Relaxed surfaces of SbBi2NaO6 (Pa-3)

Miller indices refer to the conventional cell with roughly a = 8.4 Å. A slab's termination, or an adsorbate's site, needn't be the most stable one. Unless it was free, the lattice is the bulk crystal's, which may come from another functional.

A (111) slab (24 Bi, 12 Na, 72 O and 12 Sb atoms), relaxed in r2SCAN with the first 44 atoms held:
120
Lattice="12.0152 0 0 6.0076 10.4055 0 0 0 29.5356" pbc="T T F"
Na 0 0 12.315
Na 6.008 0 12.315
Na 3.004 5.203 12.315
Na 9.011 5.203 12.315
Bi 8.501 1.44 13.333
Bi 3.004 2.324 13.333
O 10.876 4.132 13.284
Bi 6.518 6.642 13.333
O 15.014 7.353 13.284
O 10.156 9.326 13.284
O 13.605 3.866 13.648
O 8.561 7.096 13.648
O 13.88 9.849 13.648
O 6.458 1.887 13.656
O 4.413 3.869 13.656
O 7.152 4.649 13.656
O 12.02 1.63 14.02
O 7.417 9.586 14.02
O 16.609 9.595 14.02
Bi 12.015 6.937 14.167
Sb 6.008 3.469 14.768
Sb 12.015 3.469 14.768
Sb 9.011 8.671 14.768
Sb 15.019 8.671 14.768
Bi 0 0 15.369
O 12.01 5.307 15.516
O 13.429 7.748 15.516
O 10.606 7.756 15.516
O 4.863 2.288 15.88
O 7.602 3.068 15.88
O 10.425 3.071 15.888
O 5.557 5.05 15.88
O 16.158 7.493 15.888
O 9.462 10.247 15.888
Bi 5.497 0.295 16.203
Bi 9.011 4.613 16.203
Bi 3.514 5.497 16.203
O 13.155 2.805 16.252
O 7.867 8.016 16.252
O 15.024 9.99 16.252
Na 3.004 1.734 17.22
Na 9.011 1.734 17.22
Na 6.008 6.937 17.22
Na 12.015 6.937 17.22
Na 5.838 4.106 7.807
O 2.35 0.794 8.167
Na 11.825 3.796 8.171
O 12.487 5.95 8.328
O 6.664 6.181 8.317
O 8.201 0.735 8.407
Bi 6.195 0.114 8.841
Bi 0.442 0.15 8.812
Bi 14.577 5.539 8.866
O 4.682 2.584 9.08
O 13.922 3.459 9.117
Bi 8.597 5.628 9.146
O 10.421 2.443 9.244
O 7.51 3.471 9.326
O 10.02 7.472 9.269
O 16.066 7.705 9.251
O 12.847 8.602 9.38
O 6.928 8.66 9.497
Sb 2.935 1.845 9.721
Sb 8.707 1.838 9.918
Sb 11.843 6.948 9.897
Sb 5.787 7.063 9.858
O 4.805 5.316 10.254
O 4.09 0.299 10.487
O 10.82 5.256 10.54
O 1.257 1.035 10.574
O 6.869 1.186 10.631
O 13.708 6.298 10.654
Bi 5.758 3.388 10.811
O 7.419 6.24 10.924
O 9.443 0.487 11.264
Bi 11.286 3.335 11.33
Bi 15.118 8.429 11.257
Bi 9.406 8.789 11.264
O 3.342 2.911 11.362
O 9.069 3.047 11.496
O 11.368 7.922 11.523
O 5.285 7.888 11.588
O 9.042 6.391 18.018
O 12.963 10.345 17.998
O 4.278 5.435 18.136
O 8.909 3.818 18.177
Bi 8.775 8.439 18.179
O 0.882 0.785 18.265
Bi 12.318 2.95 18.293
Bi 14.8 9.202 18.28
O 4.584 1.027 18.817
O 9.876 0.523 18.935
O 2.303 3.442 18.866
Bi 6.145 3.436 18.862
O 13.783 6.448 18.909
O 6.677 8.349 19.024
O 11.164 5.289 19.362
O 11.29 8.603 19.435
Sb 9.163 5.195 19.619
Sb 3.166 5.14 19.737
O 7.06 5.202 19.675
Sb 12.112 10.366 19.812
Sb 6.297 10.349 19.927
O 7.046 1.803 20.025
O 4.547 3.748 20.291
Bi 12.38 6.559 20.499
O 13.751 9.538 20.472
Bi 3.431 1.628 20.613
O 11.661 1.671 20.551
O 4.264 6.586 20.554
O 8.098 10.205 20.624
O 8.938 6.751 20.741
Bi 9.366 1.591 20.797
O 9.316 3.689 20.842
Bi 6.351 7.043 20.808
O 17.328 9.223 21.105
O 13.924 5.122 21.198
O 4.952 0.307 21.373
Na 9.747 8.721 21.355
Na 15.306 8.358 21.551

A (100) slab (16 Bi, 8 Na, 48 O and 8 Sb atoms), relaxed in r2SCAN with the first 40 atoms held:
80
Lattice="8.4961 0 0 0 8.4961 0 0 0 31.4308" pbc="T T F"
O 8.181 3.926 11.658
O 4.563 8.174 11.658
Bi 2.485 2.485 11.828
Bi 1.763 6.733 11.828
O 3.926 1.933 13.276
O 1.933 3.933 13.269
O 0.322 6.181 13.276
O 2.315 8.181 13.269
Na 0 0 13.591
Sb 4.248 0 13.591
Sb 0 4.248 13.591
Na 4.248 4.248 13.591
O 6.181 0.315 13.914
O 8.174 2.315 13.907
O 6.563 4.563 13.914
O 4.57 6.563 13.907
Bi 6.733 1.763 15.354
Bi 6.011 6.011 15.354
O 3.933 0.322 15.525
O 0.315 4.57 15.525
O 8.181 0.322 15.906
O 4.563 4.57 15.906
Bi 2.485 1.763 16.076
Bi 1.763 6.011 16.076
O 1.933 0.315 17.517
O 3.926 2.315 17.524
O 2.315 4.563 17.517
O 0.322 6.563 17.524
Sb 0 0 17.839
Na 4.248 0 17.839
Na 0 4.248 17.839
Sb 4.248 4.248 17.839
O 8.174 1.933 18.155
O 6.181 3.933 18.162
O 4.57 6.181 18.155
O 6.563 8.181 18.162
Bi 6.733 2.485 19.602
Bi 6.011 6.733 19.602
O 3.933 3.926 19.773
O 0.315 8.174 19.773
O 0.152 0.462 7.488
O 4.096 4.71 7.488
Bi 1.697 1.941 8.086
Bi 2.551 6.189 8.086
O 3.779 2.204 8.999
O 0.469 6.452 8.999
O 2.059 0.195 9.256
Sb 4.234 4.05 9.3
O 2.189 4.443 9.256
Sb 0.014 8.298 9.3
Na 4.366 0.181 9.375
Na 8.378 4.429 9.375
O 6.185 3.863 9.592
O 6.559 8.111 9.592
O 8.472 1.898 9.703
O 4.272 6.146 9.703
Bi 6.841 2.438 11.034
Bi 5.903 6.686 11.034
O 4.052 3.806 11.271
O 0.196 8.054 11.271
O 8.3 3.806 20.16
O 4.444 8.054 20.16
Bi 2.593 2.438 20.397
Bi 1.655 6.686 20.397
O 4.224 1.898 21.728
O 0.024 6.146 21.728
O 1.937 3.863 21.839
O 2.311 8.111 21.839
Na 0.118 0.181 22.055
Sb 8.482 4.05 22.131
Na 4.13 4.429 22.055
Sb 4.262 8.298 22.131
O 6.307 0.195 22.175
O 6.437 4.443 22.175
O 8.027 2.204 22.432
O 4.717 6.452 22.432
Bi 5.945 1.941 23.345
Bi 6.799 6.189 23.345
O 4.4 0.462 23.942
O 8.344 4.71 23.942

A (111) slab (24 Bi, 12 Na, 72 O and 12 Sb atoms), relaxed in r2SCAN with the first 40 atoms held:
120
Lattice="12.0152 0 0 6.0076 10.4055 0 0 0 28.5672" pbc="T T F"
Na 0 0 12.315
Na 6.008 0 12.315
Na 3.004 5.203 12.315
Na 9.011 5.203 12.315
Bi 8.501 1.44 13.333
Bi 3.004 2.324 13.333
O 10.876 4.132 13.284
Bi 6.518 6.642 13.333
O 15.014 7.353 13.284
O 10.156 9.326 13.284
O 13.605 3.866 13.648
O 8.561 7.096 13.648
O 13.88 9.849 13.648
O 6.458 1.887 13.656
O 4.413 3.869 13.656
O 7.152 4.649 13.656
O 12.02 1.63 14.02
O 7.417 9.586 14.02
O 16.609 9.595 14.02
Bi 12.015 6.937 14.167
Sb 6.008 3.469 14.768
Sb 12.015 3.469 14.768
Sb 9.011 8.671 14.768
Sb 15.019 8.671 14.768
Bi 0 0 15.369
O 12.01 5.307 15.516
O 13.429 7.748 15.516
O 10.606 7.756 15.516
O 4.863 2.288 15.88
O 7.602 3.068 15.88
O 10.425 3.071 15.888
O 5.557 5.05 15.88
O 16.158 7.493 15.888
O 9.462 10.247 15.888
Bi 5.497 0.295 16.203
Bi 9.011 4.613 16.203
Bi 3.514 5.497 16.203
O 13.155 2.805 16.252
O 7.867 8.016 16.252
O 15.024 9.99 16.252
Na 6.008 3.469 7.583
Na 12.156 3.4 7.797
Na 8.882 8.584 7.797
Na 15.008 8.827 7.797
O 8.235 0.485 8.328
O 2.31 3.032 8.328
O 7.478 6.889 8.328
O 2.902 0.149 8.592
O 10.435 2.439 8.592
O 4.686 7.818 8.592
O 12.664 5.374 8.707
O 10.337 7.156 8.707
O 13.044 8.281 8.707
Bi 0 0 9.178
O 4.91 2.246 9.179
O 7.615 3.129 9.179
Bi 14.751 4.943 9.199
O 5.498 5.03 9.179
Bi 8.921 5.565 9.199
Bi 12.374 10.303 9.199
Sb 2.995 1.707 9.671
Sb 9.039 1.74 9.671
Sb 12.015 6.937 9.738
Sb 5.989 6.958 9.671
O 10.327 0.36 10.437
O 1.156 1.282 10.437
O 6.54 8.764 10.437
Bi 6.008 3.469 10.565
O 10.833 5.675 10.836
O 13.699 6.544 10.836
O 11.513 8.592 10.836
O 7.555 0.912 10.876
O 3.02 3.407 10.876
O 7.448 6.087 10.876
O 3.864 0.723 11.206
O 9.457 2.985 11.206
O 4.702 6.697 11.206
Bi 11.503 3.627 11.384
Bi 15.138 8.149 11.384
Bi 9.404 9.036 11.384
Na 2.907 1.676 17.187
Na 9.111 1.679 17.187
Na 12.015 6.937 17.189
Na 6.006 7.05 17.187
O 4.708 0.492 18.112
O 9.235 3.832 18.112
O 4.08 6.082 18.112
O 7.349 0.614 18.218
O 2.865 3.733 18.218
O 7.808 6.058 18.218
Bi 12.838 3.336 18.805
Bi 8.485 8.025 18.805
Bi 14.723 9.45 18.805
O 13.287 5.89 18.85
O 10.473 6.359 18.85
O 12.286 8.562 18.85
Bi 6.008 3.469 19.141
O 10.331 0.718 19.177
O 1.463 1.099 19.177
O 6.228 8.588 19.177
Sb 5.957 0.067 19.592
Sb 8.978 5.125 19.592
Sb 3.087 5.213 19.592
Sb 0 0 20.208
Bi 12.015 6.937 20.184
O 5.543 1.833 20.363
O 7.657 3.884 20.363
O 4.823 4.689 20.363
O 13.922 4.012 20.604
O 10.352 4.093 20.574
O 8.529 6.748 20.604
O 15.31 6.919 20.574
O 10.384 9.8 20.574
O 13.595 10.051 20.604
Bi 2.996 0.963 20.933
Bi 9.683 2.113 20.933
Bi 5.344 7.329 20.933
O 11.705 1.643 21.23
O 16.755 9.315 21.23
O 7.586 9.853 21.23

A (110) slab (16 Bi, 8 Na, 48 O and 8 Sb atoms), relaxed in r2SCAN with the first 32 atoms held:
80
Lattice="8.4961 0 0 0 12.0152 0 0 0 26.6592" pbc="T T F"
Bi 6.011 0 11.317
O 2.315 3.009 11.377
Na 0 3.004 11.828
Sb 4.248 3.004 11.828
Bi 6.733 6.518 11.828
O 6.181 8.561 11.833
Na 0 9.011 11.828
Sb 4.248 9.011 11.828
O 2.315 9.462 11.823
Bi 1.763 11.505 11.828
O 6.181 2.999 12.278
Bi 2.485 6.008 12.338
O 3.926 4.594 12.972
O 3.933 7.417 12.967
O 8.181 7.147 13.237
O 0.322 10.871 13.242
O 3.933 1.865 13.423
O 4.57 10.156 13.418
O 8.181 1.595 13.692
O 8.174 4.418 13.687
Bi 6.733 3.004 14.321
O 1.933 6.013 14.381
Sb 0 0 14.832
Na 4.248 0 14.832
O 1.933 0.451 14.827
Bi 2.485 2.493 14.832
Sb 0 6.008 14.832
Na 4.248 6.008 14.832
Bi 6.011 9.522 14.832
O 6.563 11.565 14.836
O 6.563 6.003 15.282
Bi 1.763 9.011 15.342
O 7.798 7.714 7.614
O 4.628 9.177 7.703
O 8.065 10.609 7.656
O 4.036 3.6 7.952
O 1.884 6.96 8.399
Bi 6.609 9.211 8.58
Na 4.185 11.985 8.644
O 1.917 0.159 8.677
O 6.671 5.504 8.744
Na 3.903 5.832 8.724
Sb 0.009 6.301 8.724
Bi 2.787 8.896 8.736
Bi 5.868 3.475 8.853
Sb 0.017 11.981 8.941
O 0.773 4.582 9.149
Bi 2.031 2.809 9.161
O 6.509 11.961 9.277
O 0.011 1.779 9.658
O 3.903 7.873 10.229
O 4.727 4.307 10.436
O 8.271 7.114 10.473
O 4.577 1.445 10.638
O 0.173 10.912 10.563
O 4.545 10.607 10.682
O 0.329 7.566 16.021
O 0.297 10.42 15.977
O 4.421 10.114 16.096
O 4.023 1.897 16.186
O 0.479 4.705 16.223
O 8.151 1.139 16.43
O 4.259 7.232 17.001
O 2.261 9.066 17.383
O 5.021 4.43 17.511
Bi 6.279 6.203 17.499
Sb 4.265 9.045 17.719
Bi 1.62 5.536 17.806
Bi 7.035 0.116 17.923
Sb 4.257 2.711 17.935
Na 8.151 3.179 17.935
O 2.423 3.508 17.915
O 6.165 8.852 17.982
Na 8.433 9.041 18.015
Bi 2.361 11.816 18.079
O 6.132 2.051 18.26
O 8.284 5.412 18.707
O 3.55 1.298 19.045
O 3.817 10.417 19.003
O 0.38 11.85 18.957

A (201) slab (24 Bi, 12 Na, 72 O and 12 Sb atoms), relaxed in r2SCAN with the first 45 atoms held:
120
Lattice="8.4961 0 0 0 18.9978 0 0 0 26.1016" pbc="T T F"
O 8.174 16.787 10.922
O 8.174 7.629 11.092
O 1.933 9.361 11.246
Bi 1.763 12.51 11.21
O 0.315 14.045 11.361
O 2.315 0.426 11.528
O 3.933 5.123 11.649
Na 0 0 11.675
Sb 4.248 0 11.675
Sb 0 9.499 11.675
Na 4.248 9.499 11.675
O 4.563 13.875 11.702
O 6.181 18.572 11.822
O 8.181 4.952 11.99
Bi 6.733 6.488 12.141
O 6.563 9.637 12.104
O 0.322 11.369 12.258
O 0.322 2.211 12.428
Bi 6.733 16.632 12.464
O 4.57 1.588 12.822
Bi 2.485 6.165 12.786
O 4.57 11.428 12.992
O 2.315 13.161 13.146
Bi 2.485 16.31 13.109
O 3.933 17.845 13.26
O 1.933 4.226 13.428
O 0.315 8.922 13.548
Sb 0 3.8 13.575
Na 4.248 3.8 13.575
Na 0 13.298 13.575
Sb 4.248 13.298 13.575
O 8.181 17.674 13.601
O 6.563 3.374 13.722
O 4.563 8.752 13.89
Bi 6.011 10.287 14.041
O 6.181 13.436 14.004
O 3.926 15.169 14.158
O 3.926 6.011 14.328
Bi 6.011 1.434 14.363
O 8.174 5.388 14.721
Bi 1.763 9.965 14.686
O 8.174 15.228 14.892
Bi 1.763 1.111 15.009
O 1.933 16.96 15.046
O 0.315 2.647 15.16
O 1.583 2.015 6.96
Bi 1.935 5.659 7.394
O 6.593 10.249 7.374
O 3.3 10.857 7.452
O 8.459 4.435 7.922
Na 0.027 11.487 7.886
Na 3.626 2.335 8.008
Sb 0.162 2.567 7.999
O 3.913 6.474 7.997
O 4.471 16.317 8.054
O 6.852 1.919 8.184
Sb 4.983 10.847 8.179
O 8.053 16.234 8.179
O 0.943 7.23 8.371
Bi 2.799 17.293 8.832
Bi 6.964 8.389 8.853
O 0.243 13.355 8.876
Bi 6.281 17.017 9.039
O 4.899 3.875 9.183
Bi 2.427 8.645 9.243
O 5.206 12.419 9.216
O 2.358 4.747 9.266
Na 4.067 14.387 9.286
O 5.027 9.378 9.444
O 2.035 15.519 9.574
O 8.159 9.904 9.722
Sb 0.099 15.065 9.666
O 0.58 1.963 9.764
Sb 4.148 5.627 9.756
Na 0.193 5.617 9.889
O 4.562 1.143 10.019
O 6.508 14.967 9.988
O 6.024 6.295 10.116
Bi 6.133 2.538 10.167
O 3.314 7.264 10.513
O 4.022 17.392 10.54
Bi 6.324 12.967 11.036
Bi 2.025 2.518 11.224
O 2.286 7.982 15.111
O 3.752 12.521 15.3
O 4.553 2.463 15.448
Na 0.012 7.642 15.423
Na 4.335 16.948 15.385
Sb 4.181 7.622 15.522
Sb 8.485 16.998 15.494
O 7.829 12.151 15.571
O 6.093 7.207 15.886
O 6.544 17.4 16.025
O 0.516 18.88 16.187
O 0.436 9.744 16.257
Bi 6.7 13.861 16.323
Bi 2.662 4.737 16.641
O 4.604 9.192 16.638
Bi 7.427 5.212 16.783
O 4.077 18.948 16.827
Bi 2.9 13.637 16.853
O 2.3 1.796 16.971
O 3.635 6.529 17.109
Sb 8.482 11.377 17.24
Sb 4.256 1.92 17.273
O 0.557 16.489 17.34
O 1.91 11.754 17.446
Na 0.059 2.239 17.525
O 0.776 4.489 17.58
O 8.016 7.016 17.571
Na 4.563 11.106 17.742
O 4.742 13.328 17.652
O 3.879 16.57 17.711
O 5.976 1.315 17.905
Bi 6.262 8.272 17.887
Bi 2.143 17.739 17.852
Bi 5.693 17.918 17.87
O 7.046 10.281 18.018
O 7.844 13.018 18.026
O 4.01 3.632 18.055
